Relaxed point defects in Ca2Nb2O7 (P21)

Each is one defect in a periodic cell, named by the atoms that it adds and removes. Nearby atoms may have rearranged, and its site needn't be the most stable one. Unless it was free, the lattice is the bulk crystal's, which may come from another functional.

Si in place of one Nb atom (Ca16Nb15O56Si, atomic moments summing to 0.9 μB), loosely relaxed in r2SCAN:
88
Lattice="7.6773 -5.4834 -0.0001 7.6773 5.4834 -0.0001 -1.9418 0 13.2896" pbc="T T T"
Ca 0.954 -0.001 0.844
O 3.088 1.263 0.811
O 10.726 1.278 0.806
Ca 8.621 -0.001 0.869
O 6.484 1.183 0.943
O 6.461 -4.32 0.975
O 6.953 3.894 1.238
O 6.962 -1.614 1.266
Ca 12.386 -0.413 1.344
Ca 4.737 -0.415 1.391
O 2.572 -1.472 1.511
O 10.244 -1.485 1.49
Nb 10.502 -3.09 2.319
Nb 6.731 2.408 2.332
Nb 10.501 2.403 2.33
Nb 6.731 -3.108 2.37
O 8.632 -3.714 2.59
O 8.618 1.778 2.599
O 4.791 2.83 2.646
O 4.785 -2.661 2.659
O 3.392 0.577 3.601
O 6.204 0.599 3.626
O 11.027 0.57 3.609
O 13.896 0.647 3.723
O 10.336 -2.25 4.279
O 2.652 -2.246 4.287
O 6.948 -2.218 4.294
O 6.941 3.296 4.257
Ca 4.756 2.235 5.041
Ca 4.782 -3.279 5.059
Nb 2.903 -0.45 5.091
Nb 10.566 -0.467 5.098
Nb 6.657 -0.433 5.083
O 0.957 -0.064 5.173
O 8.603 -0.098 5.225
Nb 6.696 5.023 5.154
O 4.794 -1.025 5.524
Ca 8.655 2.294 5.545
Ca 8.633 -3.191 5.564
O 12.469 -0.989 5.555
O 6.353 1.031 6.388
O 10.85 1.039 6.357
O 3.164 1.054 6.35
O 6.42 -4.377 6.496
O 2.555 -1.714 6.936
O 10.163 -1.723 6.915
O 7.079 3.806 6.896
O 6.952 -1.863 7.045
O 8.523 -3.733 7.847
O 8.616 1.739 7.819
Ca 4.858 -0.621 7.877
Ca 12.489 -0.4 7.873
Si 6.715 -3.363 8.011
O 4.866 -3.023 8.069
O 4.762 2.696 8.097
Ca 8.624 -0.548 8.245
Nb 2.769 2.258 8.222
Nb 6.708 2.307 8.187
Nb 10.595 2.267 8.208
Ca 0.98 -0.525 8.288
O 6.519 -4.762 9.028
O 3.104 0.482 8.988
O 10.705 0.462 9.003
O 6.452 0.559 9.056
O 7.005 -2.145 9.252
O 7.172 3.43 9.607
O 10.025 -2.185 9.718
O 2.425 -2.148 9.681
O 12.464 -0.901 10.62
O 8.611 0.002 10.615
O 4.786 -0.99 10.678
O 0.976 0.094 10.669
Nb 6.67 -0.358 10.908
Nb -0.997 -0.267 10.878
Nb 2.922 -0.345 10.975
Nb 10.577 -0.335 10.961
O 3.22 1.28 11.745
O 10.798 1.286 11.767
O 6.476 -4.319 12.049
Ca 8.766 -3.171 11.971
O 6.474 1.107 12.037
Ca 8.674 2.375 11.954
O 6.964 -1.65 12.225
O 6.917 3.959 12.277
Ca 4.782 -2.75 12.413
Ca 4.829 2.769 12.376
O 2.686 -1.45 12.505
O 10.394 -1.464 12.488

Si in place of one Nb atom (Ca16Nb15O56Si, charge +2, atomic moments summing to 0.9 μB), loosely relaxed in r2SCAN:
88
Lattice="7.6773 -5.4834 -0.0001 7.6773 5.4834 -0.0001 -1.9418 0 13.2896" pbc="T T T"
O 2.94 1.336 0.471
O 10.646 1.161 0.834
Ca 0.926 -0.084 0.931
Ca 8.518 0.099 0.892
O 6.645 -4.297 0.969
O 6.387 1.175 0.96
O 10.652 -2.979 1.164
O 7.02 -1.587 1.345
Ca 12.507 -0.234 1.291
O 6.787 3.886 1.304
O 2.662 -1.482 1.451
Ca 4.826 -0.524 1.489
Nb 10.493 2.393 2.302
Nb 6.903 -3.117 2.399
Nb 6.582 2.379 2.386
O 8.554 1.885 2.539
O 8.855 -3.631 2.623
O 4.828 -2.774 2.553
O 4.575 2.663 2.768
Si 2.873 2.147 2.936
O 3.25 0.644 3.525
O 11.005 0.538 3.551
O 6.18 0.563 3.635
O 13.954 0.604 3.616
O 10.29 -2.268 4.165
O 2.669 -2.239 4.23
O 6.936 -2.249 4.274
O 6.872 3.252 4.263
Ca 4.799 -3.276 4.927
Nb 6.682 -0.456 5.114
Nb 10.567 -0.419 5.099
O 0.95 -0.061 5.148
O 8.622 -0.067 5.123
Nb 6.681 5.042 5.115
Nb 2.867 -0.508 5.165
Ca 4.836 2.247 5.158
O 4.773 -1.022 5.477
O 12.447 -0.992 5.489
Ca 8.608 2.305 5.478
Ca 8.617 -3.168 5.566
O 3.203 1.044 6.329
O 10.88 1.065 6.311
O 6.344 -4.43 6.373
O 6.377 1.022 6.391
O 2.492 -1.652 6.871
O 7.062 -1.684 6.928
O 10.18 -1.708 6.866
O 7.061 3.796 6.908
O 8.619 -3.748 7.812
Ca 4.807 -0.423 7.807
Ca 12.462 -0.432 7.8
O 8.634 1.747 7.769
O 4.773 -2.774 8.094
O 4.787 2.681 8.057
Nb 6.716 -3.175 8.214
Nb 2.839 2.295 8.226
Nb 6.741 2.306 8.217
Nb 10.514 2.301 8.229
Ca 0.946 -0.507 8.318
Ca 8.636 -0.512 8.305
O 6.471 -4.946 9.043
O 3.088 0.527 8.997
O 10.766 0.554 9.017
O 6.496 0.543 9.054
O 2.389 -2.118 9.676
O 7.201 -2.145 9.697
O 10.05 -2.107 9.668
O 7.194 3.356 9.677
O 4.799 -0.928 10.717
O 12.442 -0.914 10.695
O 0.95 0.066 10.661
O 8.631 0.107 10.666
Nb -1.013 -0.332 10.968
Nb 2.91 -0.304 11.01
Nb 6.674 -0.3 10.979
Nb 10.583 -0.265 11.018
Ca 8.656 -3.04 11.608
O 3.137 1.352 11.71
O 10.818 1.315 11.896
O 6.48 -4.305 12.019
Ca 8.661 2.389 12.004
O 6.444 1.19 12.065
O 6.974 -1.483 12.415
Ca 4.741 2.779 12.427
O 6.881 3.941 12.386
Ca 4.834 -2.708 12.451
O 2.719 -1.402 12.539
O 10.326 -1.41 12.497

C in place of one O atom (CCa16Nb16O55, charge -2), loosely relaxed in r2SCAN:
88
Lattice="7.6773 -5.4834 -0.0001 7.6773 5.4834 -0.0001 -1.9418 0 13.2896" pbc="T T T"
O 10.748 1.299 0.739
Ca 8.618 0.018 0.845
O 3.064 1.307 0.78
O 6.47 -4.3 0.946
Ca 0.939 0.005 0.877
O 6.464 1.17 0.91
O 6.964 -1.588 1.243
O 6.945 3.879 1.24
Ca 4.713 -0.391 1.421
Ca 12.416 -0.394 1.415
O 2.565 -1.442 1.529
O 10.233 -1.422 1.532
Nb 10.503 -3.047 2.308
Nb 6.733 2.363 2.34
Nb 10.505 2.391 2.28
Nb 6.734 -3.071 2.354
O 8.629 1.771 2.494
O 8.629 -3.695 2.567
O 4.782 -2.624 2.58
O 4.787 2.857 2.584
O 11.079 0.662 3.544
O 3.366 0.587 3.563
O 13.891 0.596 3.605
O 6.177 0.664 3.594
O 6.873 -2.268 4.243
O 2.607 -2.221 4.241
O 6.993 3.284 4.21
O 10.396 -2.281 4.263
Ca 4.769 -3.266 4.957
Nb 10.525 -0.419 5.04
Ca 4.779 2.207 4.963
Nb 2.912 -0.451 5.056
Nb 6.747 -0.417 5.081
Nb 6.672 5.04 5.087
O 0.952 -0.048 5.235
C 8.635 -0.124 5.255
Ca 8.645 -3.094 5.507
O 4.71 -1.069 5.532
O 12.548 -1.077 5.534
Ca 8.64 2.336 5.54
O 6.338 -4.428 6.389
O 3.229 1.047 6.372
O 6.253 1.076 6.413
O 11.002 1.059 6.394
O 6.976 -1.73 6.942
O 7.09 3.758 6.933
O 2.493 -1.74 6.95
O 10.274 -1.745 6.956
Ca 4.78 -0.46 7.738
Ca 12.436 -0.46 7.74
O 8.623 -3.776 7.803
O 8.623 1.679 7.814
Nb 6.717 -3.214 8.193
O 4.779 -2.804 8.25
Ca 8.641 -0.556 8.201
Nb 2.847 2.263 8.227
Nb 6.72 2.263 8.175
Nb 10.521 2.256 8.209
Ca 0.965 -0.553 8.289
O 4.791 2.681 8.25
O 6.463 -5.011 9.037
O 3.092 0.454 9.01
O 6.475 0.47 9.034
O 10.755 0.453 9.012
O 2.353 -2.183 9.709
O 7.226 -2.177 9.676
O 10.025 -2.185 9.718
O 7.219 3.313 9.669
O 4.789 -0.994 10.73
O 0.954 0.064 10.661
O 8.632 0.077 10.651
O 4.782 4.492 10.733
Nb -0.998 -0.387 10.932
Nb 6.69 -0.381 10.92
Nb 2.915 -0.359 10.978
Nb 10.579 -0.354 10.975
O 3.172 1.279 11.734
O 10.856 1.279 11.737
Ca 8.688 -3.163 11.887
Ca 8.689 2.33 11.858
O 6.465 -4.366 12.025
O 6.463 1.125 12.005
O 6.95 -1.587 12.338
O 6.944 3.892 12.345
Ca 4.798 -2.749 12.424
Ca 4.791 2.738 12.422
O 2.673 -1.462 12.506
O 10.337 -1.46 12.503

C in place of one O atom (CCa16Nb16O55), loosely relaxed in r2SCAN:
88
Lattice="7.6773 -5.4834 -0.0001 7.6773 5.4834 -0.0001 -1.9418 0 13.2896" pbc="T T T"
O 10.761 1.329 0.699
O 3.063 1.297 0.756
Ca 0.937 0.013 0.876
Ca 8.64 0.007 0.893
O 6.499 -4.3 0.972
O 6.499 1.154 0.973
O 6.949 3.885 1.232
O 6.982 -1.591 1.269
Ca 12.448 -0.387 1.3
Ca 4.739 -0.384 1.385
O 2.594 -1.387 1.504
O 10.307 -1.429 1.508
Nb 10.551 2.442 2.212
Nb 10.551 -3.063 2.274
Nb 6.759 -3.065 2.377
Nb 6.792 2.388 2.353
O 8.694 1.823 2.523
O 8.668 -3.669 2.623
O 4.797 -2.6 2.587
O 4.836 2.753 2.605
O 11.079 0.683 3.443
O 3.421 0.576 3.577
O 13.88 0.591 3.649
O 6.555 0.666 3.752
O 2.642 -2.195 4.249
O 10.475 -2.242 4.216
O 6.979 3.299 4.247
O 6.868 -2.299 4.272
Nb 10.713 -0.403 4.916
Ca 4.809 -3.202 4.963
Nb 2.94 -0.469 5.047
Ca 4.857 2.172 4.966
Nb 6.716 5.053 5.121
Nb 6.843 -0.495 5.228
O 0.972 -0.051 5.178
Ca 8.693 -3.172 5.349
O 4.794 -0.966 5.519
Ca 8.647 2.279 5.523
O 12.481 -1.073 5.574
C 8.797 -0.603 5.72
O 10.934 1.12 6.27
O 3.185 1.182 6.347
O 6.328 -4.432 6.401
O 6.308 1.09 6.471
O 9.652 -1.333 6.617
O 2.548 -1.667 6.944
O 7.08 3.796 6.913
O 6.838 -1.68 7.065
O 8.618 -3.756 7.737
Ca 4.807 -0.559 7.795
Ca 12.453 -0.333 7.77
O 8.583 1.745 7.812
O 4.693 2.814 8.041
Nb 6.632 2.287 8.147
Nb 6.721 -3.222 8.236
Nb 2.832 2.128 8.186
Nb 10.476 2.269 8.198
O 4.756 -2.914 8.255
Ca 0.912 -0.584 8.308
Ca 8.506 -0.49 8.391
O 6.506 -5.014 9.046
O 3.128 0.515 9.047
O 10.684 0.472 8.975
O 6.394 0.549 9.1
O 10.035 -2.118 9.53
O 7.207 -2.192 9.728
O 2.352 -2.142 9.687
O 7.171 3.319 9.651
O 4.753 -1.019 10.725
O 0.956 0.035 10.657
O 8.587 0.06 10.696
O 4.77 4.492 10.686
Nb 10.568 -0.372 10.939
Nb 6.664 5.06 10.945
Nb 6.634 -0.388 10.985
Nb 2.877 -0.417 11.055
O 10.845 1.247 11.723
O 3.145 1.238 11.771
Ca 8.645 2.282 11.831
Ca 8.642 -3.183 11.891
O 6.465 -4.39 12.026
O 6.434 1.113 12.063
Ca 4.797 -2.797 12.439
O 6.909 -1.597 12.384
O 10.332 -1.502 12.444
Ca 4.764 2.714 12.427
O 6.928 3.865 12.351
O 2.665 -1.51 12.558

C in place of one O atom (CCa16Nb16O55, charge +2, atomic moments summing to 1.4 μB), loosely relaxed in r2SCAN:
88
Lattice="7.6773 -5.4834 -0.0001 7.6773 5.4834 -0.0001 -1.9418 0 13.2896" pbc="T T T"
C 3.487 1.479 0.551
Ca 0.915 -0.062 0.848
O 10.727 1.273 0.815
O 6.486 -4.352 0.914
Ca 8.636 -0.02 0.911
O 6.516 1.169 0.9
O 6.945 3.867 1.2
O 6.984 -1.653 1.281
Ca 12.39 -0.446 1.316
O 2.657 -1.419 1.506
O 10.251 -1.433 1.602
Ca 4.923 -0.527 1.58
Nb 6.796 -3.188 2.339
Nb 10.542 -3.104 2.3
Nb 6.741 2.382 2.315
Nb 10.526 2.431 2.304
O 8.667 -3.818 2.499
O 4.819 -2.696 2.629
O 8.647 1.825 2.623
O 4.84 2.829 2.663
O 3.401 0.605 3.615
O 6.247 0.556 3.586
O 11.036 0.609 3.637
O 13.909 0.603 3.631
O 6.994 -2.231 4.234
O 6.942 3.285 4.228
O 2.679 -2.223 4.285
O 10.331 -2.249 4.27
Ca 4.824 -3.275 4.938
Nb 10.587 -0.518 5.037
Ca 4.812 2.203 4.993
Nb 2.917 -0.453 5.073
Nb 6.715 -0.471 5.082
Nb 6.7 5.026 5.091
O 0.966 -0.052 5.203
O 8.665 -0.058 5.209
Ca 8.609 2.283 5.415
Ca 8.64 -3.19 5.541
O 4.816 -1.025 5.485
O 12.473 -1.009 5.507
O 6.375 1.051 6.348
O 6.359 -4.419 6.386
O 3.239 1.037 6.404
O 10.965 1.108 6.392
O 2.533 -1.674 6.948
O 7.071 -1.697 6.901
O 10.237 -1.675 6.943
O 7.063 3.783 6.881
O 8.638 -3.734 7.818
Ca 12.482 -0.498 7.798
Ca 4.786 -0.401 7.757
O 8.644 1.705 7.754
Nb 10.573 2.173 7.994
O 4.814 2.662 8.14
Nb 6.706 -3.188 8.158
O 4.779 -2.74 8.189
Ca 0.921 -0.502 8.178
Nb 2.867 2.28 8.207
Nb 6.762 2.29 8.167
Ca 8.633 -0.55 8.305
O 6.486 -4.952 9.019
O 6.5 0.518 9.025
O 10.77 0.501 9.017
O 3.135 0.548 9.123
O 7.232 3.376 9.608
O 2.337 -2.219 9.713
O 10.05 -2.173 9.704
O 7.176 -2.13 9.651
O 1.001 0.124 10.585
O 4.732 -0.842 10.745
O 8.627 0.023 10.697
O 4.822 4.541 10.685
Nb 2.774 -0.747 10.77
Nb -0.967 -0.349 10.911
Nb 6.643 -0.267 10.937
Nb 10.619 -0.303 10.972
Ca 8.507 -2.906 11.426
O 10.841 1.296 11.797
O 6.536 -4.33 12.002
O 6.464 1.209 12.035
Ca 8.656 2.261 12.012
O 6.886 -1.514 12.32
O 6.951 3.915 12.316
Ca 4.843 -2.751 12.446
O 10.4 -1.507 12.424
Ca 4.828 2.802 12.408
O 2.683 -1.493 12.468
O 2.162 1.174 12.827

C in place of one O atom (CCa16Nb16O55, charge +4), loosely relaxed in r2SCAN:
88
Lattice="7.6773 -5.4834 -0.0001 7.6773 5.4834 -0.0001 -1.9418 0 13.2896" pbc="T T T"
Ca 0.688 -0.046 0.831
Ca 8.684 0.038 0.79
O 10.727 1.438 0.814
O 6.405 -4.29 0.925
O 6.643 1.171 0.904
Ca 5.111 -0.457 1.134
Ca 12.389 -0.401 1.137
O 7.049 -1.62 1.182
O 6.781 3.882 1.187
O 10.291 -1.488 1.341
O 2.703 -0.838 1.838
Nb 6.724 -3.075 2.304
C 2.972 0.305 2.35
Nb 6.732 2.399 2.312
O 8.627 -3.703 2.431
Nb 10.446 -2.896 2.459
Nb 10.624 2.207 2.511
O 4.718 2.657 2.535
O 4.785 -2.513 2.574
O 8.665 2.017 2.563
O 6.224 -4.808 3.628
O 3.283 0.445 3.599
O 6.219 0.608 3.573
O 11.04 0.674 3.554
O 6.951 -2.214 4.208
O 10.281 -2.224 4.237
O 6.856 3.277 4.199
O 2.66 -2.236 4.341
Ca 4.87 -3.23 5.049
Ca 4.806 2.201 5.006
Nb 6.668 -0.447 5.05
O 0.94 -0.066 5.119
O 8.633 -0.039 5.059
Nb 6.658 5.046 5.052
Nb 10.534 -0.434 5.295
Nb 2.803 -0.619 5.408
Ca 8.591 -3.206 5.514
O 4.779 -0.961 5.51
O 12.44 -1.001 5.45
Ca 8.524 2.266 5.464
O 3.176 1.117 6.312
O 6.417 1.07 6.324
O 10.881 1.126 6.325
O 6.352 -4.46 6.383
O 10.178 -1.597 6.849
O 7.044 -1.698 6.87
O 7.058 3.8 6.885
O 2.494 -1.609 7.01
O 8.629 -3.74 7.771
Ca 12.56 -0.485 7.818
O 8.661 1.739 7.763
Ca 4.854 -0.462 7.863
O 4.784 2.661 8.041
O 4.756 -2.793 8.071
Nb 6.707 -3.202 8.168
Nb 2.857 2.218 8.193
Nb 6.744 2.297 8.16
Ca 0.886 -0.514 8.343
Ca 8.599 -0.547 8.291
Nb 10.515 2.224 8.307
O 3.084 0.522 9.027
O 6.527 0.529 8.995
O 10.799 0.465 8.979
O 6.488 -4.928 9.07
O 7.207 -2.152 9.634
O 10.051 -2.179 9.635
O 7.184 3.344 9.642
O 2.363 -2.211 9.749
O 4.769 -0.895 10.632
O 0.956 0.037 10.617
O 8.647 0.044 10.614
O 4.814 4.499 10.686
Nb 6.674 -0.32 10.91
Nb -0.982 -0.408 10.983
Nb 2.888 -0.365 11.02
Nb 10.601 -0.37 10.958
Ca 8.612 -3.047 11.482
O 10.843 1.216 11.805
Ca 8.696 2.308 11.838
O 3.014 1.189 11.979
O 6.504 1.172 11.992
O 6.54 -4.371 12.071
Ca 4.845 -2.787 12.325
O 6.928 -1.56 12.275
Ca 4.756 2.679 12.345
O 10.32 -1.542 12.4
O 6.957 3.901 12.412
O 2.712 -1.553 12.473

C in place of one O atom (CCa16Nb16O55, charge +1, atomic moments summing to 0.7 μB), loosely relaxed in r2SCAN:
88
Lattice="7.6773 -5.4834 -0.0001 7.6773 5.4834 -0.0001 -1.9418 0 13.2896" pbc="T T T"
C 3.601 1.408 0.46
Ca 0.929 -0.036 0.803
O 10.714 1.268 0.82
O 6.463 -4.353 0.915
Ca 8.68 -0.059 0.946
O 6.588 1.145 0.937
O 6.96 3.861 1.181
O 6.994 -1.663 1.298
Ca 12.412 -0.455 1.356
O 10.342 -1.499 1.495
O 2.634 -1.419 1.511
Ca 4.931 -0.521 1.575
Nb 2.94 2.276 2.135
Nb 6.837 -3.211 2.348
Nb 6.754 2.392 2.322
Nb 10.536 2.435 2.305
O 8.673 -3.834 2.463
O 4.811 -2.701 2.632
O 8.663 1.831 2.685
O 4.891 2.871 2.71
O 3.411 0.598 3.591
O 6.248 0.559 3.609
O 11.025 0.607 3.646
O 13.906 0.601 3.638
O 6.982 -2.23 4.246
O 10.308 -2.236 4.211
O 2.682 -2.208 4.298
O 6.964 3.297 4.253
Ca 4.809 -3.279 4.929
Nb 10.573 -0.561 5.017
Ca 4.805 2.211 4.961
Nb 6.706 -0.475 5.097
Nb 2.911 -0.436 5.064
Nb 6.699 5.03 5.108
O 8.653 -0.067 5.231
O 0.962 -0.028 5.194
Ca 8.628 2.265 5.404
Ca 8.645 -3.179 5.542
O 4.805 -1.02 5.501
O 12.461 -1.009 5.512
O 6.34 -4.405 6.386
O 3.229 1.058 6.393
O 6.361 1.063 6.36
O 10.953 1.144 6.414
O 7.054 -1.691 6.921
O 10.214 -1.667 6.934
O 7.049 3.802 6.893
O 2.527 -1.645 6.964
O 8.619 -3.739 7.817
Ca 12.44 -0.491 7.79
Ca 4.742 -0.393 7.766
O 8.628 1.729 7.775
Nb 10.562 2.196 8.008
O 4.789 2.671 8.141
Nb 6.691 -3.185 8.177
O 4.766 -2.716 8.23
Ca 0.915 -0.512 8.223
Nb 2.839 2.282 8.226
Nb 6.734 2.289 8.156
Ca 8.615 -0.536 8.311
O 6.444 -4.957 9.002
O 6.469 0.517 9.034
O 10.747 0.521 9.026
O 3.106 0.577 9.142
O 7.203 3.369 9.606
O 10.008 -2.157 9.704
O 2.34 -2.127 9.743
O 7.163 -2.14 9.677
O 0.926 0.137 10.576
O 8.601 0.04 10.701
O 4.773 4.495 10.654
O 4.677 -0.762 10.825
Nb 2.711 -0.674 10.879
Nb -1.035 -0.381 10.895
Nb 6.613 -0.276 10.953
Nb 10.579 -0.316 10.98
Ca 8.467 -2.974 11.529
O 10.828 1.289 11.784
O 6.443 -4.347 11.961
Ca 8.635 2.245 12.009
O 6.468 1.202 12.052
O 6.849 -1.529 12.326
O 6.924 3.902 12.302
O 10.389 -1.498 12.438
Ca 4.768 2.743 12.427
Ca 4.796 -2.752 12.463
O 2.635 -1.559 12.507
O 2.342 1.132 12.703

C in place of one O atom (CCa16Nb16O55, charge +3, atomic moments summing to 0.8 μB), loosely relaxed in r2SCAN:
88
Lattice="7.6773 -5.4834 -0.0001 7.6773 5.4834 -0.0001 -1.9418 0 13.2896" pbc="T T T"
Ca 8.701 0.02 0.811
O 10.721 1.44 0.816
O 6.397 -4.304 0.918
Ca 0.691 -0.055 0.852
O 6.64 1.151 0.898
Ca 5.109 -0.474 1.144
O 7.056 -1.635 1.188
Ca 12.383 -0.413 1.203
O 6.78 3.867 1.217
O 10.289 -1.564 1.356
O 2.676 -1.006 1.857
Nb 6.722 -3.098 2.314
C 2.986 0.197 2.302
Nb 6.732 2.361 2.332
Nb 10.587 2.342 2.449
O 8.601 -3.725 2.471
Nb 10.45 -2.994 2.454
O 4.812 -2.527 2.611
O 8.639 1.964 2.573
O 4.724 2.62 2.569
O 3.208 0.386 3.576
O 6.228 0.595 3.594
O 10.987 0.704 3.562
O 13.872 0.651 3.617
O 10.296 -2.251 4.221
O 6.96 -2.227 4.22
O 6.871 3.273 4.215
O 2.653 -2.262 4.361
Ca 4.85 -3.245 5.018
Ca 4.82 2.206 5.023
Nb 6.665 -0.471 5.077
O 8.63 -0.074 5.118
Nb 6.675 5.048 5.058
Nb 10.564 -0.397 5.177
O 0.918 -0.056 5.174
O 12.439 -1.015 5.441
Nb 2.821 -0.604 5.372
Ca 8.612 -3.182 5.525
O 4.796 -1.003 5.533
Ca 8.532 2.254 5.481
O 3.218 1.088 6.325
O 6.406 1.061 6.345
O 10.889 1.082 6.336
O 6.324 -4.458 6.386
O 7.058 -1.709 6.885
O 10.199 -1.654 6.853
O 7.039 3.789 6.903
O 2.481 -1.635 7.003
O 8.621 -3.756 7.779
Ca 12.522 -0.479 7.78
O 8.654 1.73 7.775
Ca 4.83 -0.444 7.858
O 4.759 -2.786 8.096
O 4.791 2.659 8.093
Nb 6.703 -3.209 8.171
Nb 2.847 2.264 8.177
Nb 6.744 2.297 8.179
Ca 0.899 -0.515 8.334
Ca 8.619 -0.545 8.269
Nb 10.513 2.243 8.296
O 3.073 0.53 9.023
O 6.525 0.515 9
O 10.799 0.475 8.984
O 6.47 -4.946 9.067
O 7.21 -2.163 9.643
O 2.362 -2.198 9.747
O 10.041 -2.169 9.651
O 7.204 3.331 9.669
O 4.773 -0.89 10.647
O 0.948 0.049 10.619
O 8.648 0.055 10.613
O 4.81 4.499 10.702
Nb 6.678 -0.315 10.912
Nb -0.988 -0.398 10.982
Nb 10.602 -0.352 10.963
Nb 2.891 -0.337 11.002
Ca 8.618 -3.035 11.483
O 10.845 1.25 11.777
Ca 8.693 2.328 11.813
O 3.018 1.221 11.952
O 6.507 1.174 12.001
O 6.535 -4.367 12.078
Ca 4.844 -2.774 12.337
O 6.938 -1.558 12.277
O 10.32 -1.507 12.422
Ca 4.76 2.69 12.375
O 6.95 3.907 12.415
O 2.705 -1.528 12.461

C in place of one O atom (CCa32Nb32O111, charge -1, atomic moments summing to 0.6 μB), loosely relaxed in r2SCAN:
176
Lattice="7.6773 -10.9669 -0.0001 7.6773 10.9669 -0.0001 -1.9418 0 13.2896" pbc="T T T"
C 3.076 1.24 0.704
O 3.068 -4.186 0.78
O 10.747 -4.18 0.771
O 10.737 1.294 0.776
Ca 8.656 -5.52 0.882
O 6.491 -4.32 0.94
Ca 0.898 0.036 0.873
Ca 8.629 0.02 0.88
O 6.514 1.181 0.94
O 14.128 1.18 0.932
Ca 8.628 5.494 0.871
O 6.478 6.654 0.938
O 6.964 3.898 1.245
O 6.946 -7.084 1.261
O 6.976 -1.61 1.267
O 6.927 9.362 1.254
Ca 4.737 -5.889 1.398
Ca 4.802 -0.409 1.437
Ca 12.405 -0.39 1.391
Ca 4.714 5.05 1.395
O 2.575 -1.439 1.516
O 10.253 -1.447 1.532
O 2.613 4.032 1.484
O 10.253 4.042 1.528
Nb 6.756 -8.59 2.35
Nb 2.832 -3.058 2.29
Nb 6.753 -3.115 2.344
Nb 10.512 -3.08 2.292
Nb 2.838 2.356 2.259
Nb 6.731 2.408 2.342
Nb 10.504 2.411 2.297
Nb 6.734 7.864 2.34
O 8.643 -3.725 2.588
O 4.798 -2.674 2.627
O 12.465 -2.669 2.636
O 0.901 1.752 2.642
O 8.646 1.775 2.6
O 12.455 2.809 2.641
O 8.634 7.268 2.573
O 4.842 2.839 2.676
O 3.377 -4.905 3.587
O 6.21 -4.899 3.625
O 11.061 -4.893 3.586
O 3.39 0.58 3.629
O 6.223 0.573 3.623
O 11.05 0.574 3.59
O 13.866 0.572 3.629
O 6.217 6.068 3.626
O 6.919 -7.714 4.268
O 2.66 -2.257 4.272
O 10.33 -2.252 4.274
O 6.953 -2.243 4.254
O 2.654 3.24 4.305
O 10.331 3.236 4.28
O 6.981 3.252 4.267
O 6.946 8.726 4.251
Ca 4.777 -3.289 4.981
Ca 4.775 2.202 4.973
Ca 12.449 2.203 4.981
Nb 2.902 5.008 5.049
Ca 4.773 7.673 4.987
Nb 6.687 -5.945 5.096
Nb 2.904 -0.469 5.077
Nb 6.688 -0.466 5.096
Nb 10.58 -0.469 5.063
Nb 6.692 5.019 5.092
Nb 10.58 5.022 5.062
Nb 6.682 10.502 5.091
O 8.629 -5.549 5.16
O 0.952 -0.08 5.169
O 8.635 -0.074 5.167
O 8.638 5.425 5.165
O 4.79 -6.525 5.503
Ca 8.651 -3.196 5.519
O 4.801 -1.056 5.505
O 12.469 -1.055 5.501
Ca 0.964 2.29 5.492
Ca 8.654 2.287 5.518
O 4.803 4.442 5.497
Ca 8.647 7.78 5.516
O 6.342 -9.932 6.365
O 3.234 -4.459 6.36
O 10.907 -4.457 6.36
O 6.344 -4.444 6.374
O 3.238 1.02 6.371
O 6.351 1.034 6.372
O 10.91 1.021 6.359
O 6.353 6.521 6.371
O 7.072 -7.189 6.915
O 2.513 -1.725 6.935
O 7.078 -1.709 6.919
O 10.189 -1.718 6.929
O 2.514 3.762 6.929
O 7.077 3.776 6.92
O 10.19 3.762 6.933
O 7.073 9.255 6.915
Ca 4.773 -5.931 7.767
O 8.625 -3.793 7.792
Ca 12.45 -0.451 7.767
Ca 4.777 -0.449 7.773
O 0.947 1.693 7.781
O 8.628 1.693 7.792
Ca 4.772 5.038 7.759
O 8.629 7.175 7.789
O 4.788 -8.294 8.126
O 4.789 -2.811 8.132
O 4.792 2.674 8.127
O 4.789 8.155 8.127
Nb 6.735 -8.69 8.185
Nb 2.841 -3.209 8.225
Nb 6.734 -3.205 8.192
Nb 10.519 -3.21 8.215
Nb 2.842 2.272 8.213
Nb 6.734 2.283 8.193
Nb 10.518 2.277 8.225
Nb 6.734 7.76 8.187
Ca 8.648 -6.032 8.297
Ca 0.967 -0.546 8.299
Ca 8.645 -0.547 8.302
Ca 8.645 4.938 8.3
O 6.475 -10.469 9.016
O 3.088 -4.997 9.012
O 6.471 -4.981 9.028
O 3.083 0.482 8.995
O 6.478 0.504 9.032
O 10.766 0.489 9.009
O 3.092 5.974 9.005
O 6.476 5.983 9.028
O 7.208 -7.639 9.653
O 2.367 -2.17 9.701
O 7.21 -2.16 9.662
O 10.041 -2.167 9.691
O 2.368 3.328 9.684
O 7.215 3.326 9.663
O 10.044 3.321 9.7
O 7.212 8.8 9.657
O 0.954 0.066 10.645
O 4.779 -6.44 10.698
O 8.632 -5.417 10.656
O 4.793 -0.975 10.694
O 12.455 -0.985 10.687
O 8.632 0.063 10.651
O 4.796 4.524 10.694
O 8.633 5.562 10.651
Nb 6.676 -5.831 10.942
Nb -1.003 -0.359 10.933
Nb 6.676 -0.356 10.943
Nb 6.683 5.134 10.941
Nb 2.912 -5.809 10.993
Nb 2.914 -0.325 10.989
Nb 10.592 -0.338 10.987
Nb 2.921 5.157 10.983
O 3.227 1.322 11.668
O 10.837 1.295 11.747
O 3.167 6.79 11.746
O 3.167 -4.181 11.763
Ca 1.006 2.374 11.808
Ca 1.013 -3.119 11.914
Ca 8.686 -3.137 11.899
Ca 8.686 2.341 11.901
O 6.396 -9.821 11.967
O 6.478 -4.338 12.035
O 6.481 1.146 12.026
O 6.474 6.631 12.031
O 6.913 -7.057 12.326
O 6.939 -1.564 12.349
O 6.946 3.921 12.341
O 6.924 9.402 12.342
Ca 4.781 -8.209 12.424
Ca 4.802 -2.731 12.422
Ca 4.807 2.756 12.422
Ca 4.795 8.234 12.415
O 2.711 -1.438 12.511
O 10.356 -1.447 12.509
O 2.707 4.042 12.488
O 10.35 4.04 12.507
